Relaxed point defects in Hf6CN2 (P-31m)

Each is one defect in a periodic cell, named by the atoms that it adds and removes. Nearby atoms may have rearranged, and its site needn't be the most stable one. Unless it was free, the lattice is the bulk crystal's, which may come from another functional.

Si in place of one Hf atom (C6Hf35N12Si), relaxed in r2SCAN:
54
Lattice="-8.4162 -4.8591 0 8.4162 -4.8591 0 16.8324 0 10.4224" pbc="T T T"
N 0.027 -6.497 0.007
C -2.856 -4.859 0.013
N 0.027 -3.221 0.007
C 8.445 -4.859 0.12
Hf 4.658 -8.042 1.22
Hf 1.91 -6.525 1.246
Hf 1.91 -3.193 1.246
Hf 4.658 -1.676 1.22
Hf 7.43 -6.549 1.265
Hf -0.947 -4.859 1.271
Hf 4.662 -4.859 1.252
Hf 7.43 -3.169 1.265
Si 9.424 -4.859 1.863
Hf 6.56 -8.094 3.923
Hf 3.778 -6.481 3.917
Hf 0.947 -4.859 3.917
Hf 6.597 -4.859 3.909
Hf 12.164 -4.859 3.949
Hf 3.778 -3.237 3.917
Hf 6.56 -1.624 3.923
Hf 9.372 -6.524 3.961
Hf 9.372 -3.195 3.961
N 8.43 -8.104 5.198
N 5.643 -6.477 5.193
N 11.242 -6.479 5.198
C 2.83 -4.859 5.182
C 8.449 -4.859 5.216
C 14.03 -4.859 5.185
N 5.643 -3.242 5.193
N 11.242 -3.24 5.198
N 8.43 -1.614 5.198
Hf 10.307 -8.104 6.484
Hf 7.503 -6.487 6.501
Hf 13.111 -6.483 6.471
Hf 4.723 -4.859 6.46
Hf 10.313 -4.859 6.52
Hf 15.921 -4.859 6.463
Hf 7.503 -3.231 6.501
Hf 13.111 -3.235 6.471
Hf 10.307 -1.614 6.484
Hf 12.185 -8.133 9.085
Hf 14.984 -6.471 9.12
Hf 17.751 -4.859 9.138
Hf 14.984 -3.247 9.12
Hf 12.185 -1.585 9.085
Hf 9.398 -6.466 9.175
Hf 6.581 -4.859 9.164
Hf 12.093 -4.859 9.197
Hf 9.398 -3.253 9.175
N 11.295 -6.577 10.324
N 11.295 -3.141 10.324
N 14.022 -8.101 10.403
C 19.637 -4.859 10.413
N 14.022 -1.617 10.403

Si in place of one C atom (C5Hf36N12Si), relaxed in r2SCAN:
54
Lattice="-8.4162 -4.8591 0 8.4162 -4.8591 0 16.8324 0 10.4224" pbc="T T T"
Si 0.006 -9.715 0.001
N -2.827 -8.079 0.001
N 2.839 -8.079 0.002
N -5.577 -6.492 0.001
N 5.589 -6.491 0.001
N 0.005 -6.443 0.002
C 2.812 -4.855 0.007
N 0.006 -3.268 0.002
Hf 4.684 -8.1 1.294
Hf 1.881 -6.467 1.261
Hf -0.934 -4.856 1.295
Hf 4.674 -4.856 1.26
Hf 1.88 -3.243 1.261
Hf 4.684 -1.612 1.293
Hf 7.389 -6.645 1.361
Hf 10.489 -4.856 1.36
Hf 7.388 -3.067 1.36
Hf 3.755 -6.496 3.911
Hf 9.355 -6.479 3.939
Hf 0.916 -4.857 3.912
Hf 6.547 -4.858 3.939
Hf 3.755 -3.219 3.91
Hf 9.355 -3.236 3.939
Hf 6.548 -8.1 3.963
Hf 12.164 -4.857 3.961
Hf 6.548 -1.615 3.962
N 8.42 -8.09 5.213
N 5.62 -6.474 5.213
N 11.219 -6.474 5.213
C 2.808 -4.858 5.16
C 8.42 -4.857 5.214
N 5.62 -3.241 5.213
N 11.219 -3.241 5.213
N 8.42 -1.625 5.213
C 14.03 -4.858 5.266
Hf 10.292 -8.1 6.464
Hf 7.483 -6.479 6.488
Hf 13.084 -6.496 6.513
Hf 4.675 -4.857 6.463
Hf 10.292 -4.857 6.487
Hf 15.921 -4.857 6.515
Hf 7.483 -3.236 6.487
Hf 13.085 -3.219 6.514
Hf 10.292 -1.615 6.464
Hf 12.16 -8.1 9.13
Hf 9.455 -6.646 9.066
Hf 6.356 -4.856 9.065
Hf 17.779 -4.856 9.132
Hf 9.455 -3.065 9.066
Hf 12.16 -1.612 9.131
Hf 14.964 -6.469 9.165
Hf 12.171 -4.856 9.165
Hf 14.965 -3.242 9.166
C 14.033 -4.855 10.417

Si in place of one N atom (C6Hf36N11Si), relaxed in r2SCAN:
54
Lattice="-8.4162 -4.8591 0 8.4162 -4.8591 0 16.8324 0 10.4224" pbc="T T T"
Si 0 -6.479 0
C -2.831 -4.844 0
C 2.831 -4.844 0
N -5.58 -3.257 0
N 5.58 -3.257 0
N 0 -3.204 0
N 2.805 -1.62 0.007
C 0 -0.03 0
Hf 4.682 -8.087 1.288
Hf 7.468 -6.48 1.288
Hf 4.683 -4.87 1.288
Hf 10.299 -4.865 1.252
Hf 1.869 -3.226 1.252
Hf 4.664 -1.627 1.252
Hf 2.053 -6.488 1.37
Hf -1.019 -4.696 1.37
Hf 7.382 -3.393 1.37
Hf 9.34 -6.482 3.909
Hf 0.93 -4.86 3.942
Hf 12.159 -4.848 3.909
Hf 3.749 -3.247 3.909
Hf 9.353 -3.234 3.942
Hf 6.549 -1.624 3.942
Hf 6.545 -8.076 3.964
Hf 3.761 -6.489 3.964
Hf 6.527 -4.872 3.964
N 8.416 -8.101 5.211
N 11.222 -6.479 5.152
C 2.803 -4.861 5.211
C 8.416 -4.856 5.211
C 14.03 -4.861 5.211
N 5.613 -3.238 5.211
N 11.219 -3.238 5.211
N 8.416 -1.62 5.211
N 5.611 -6.479 5.271
Hf 10.288 -8.076 6.458
Hf 7.492 -6.482 6.513
Hf 13.072 -6.489 6.458
Hf 10.306 -4.872 6.458
Hf 15.903 -4.86 6.48
Hf 4.673 -4.848 6.513
Hf 7.479 -3.234 6.48
Hf 13.083 -3.247 6.513
Hf 10.283 -1.624 6.48
Hf 12.151 -8.087 9.134
Hf 9.365 -6.48 9.134
Hf 14.779 -6.488 9.053
Hf 12.149 -4.87 9.134
Hf 17.851 -4.696 9.053
Hf 9.45 -3.393 9.053
Hf 6.534 -4.865 9.17
Hf 14.963 -3.226 9.17
Hf 12.168 -1.627 9.17
N 14.027 -1.62 10.416
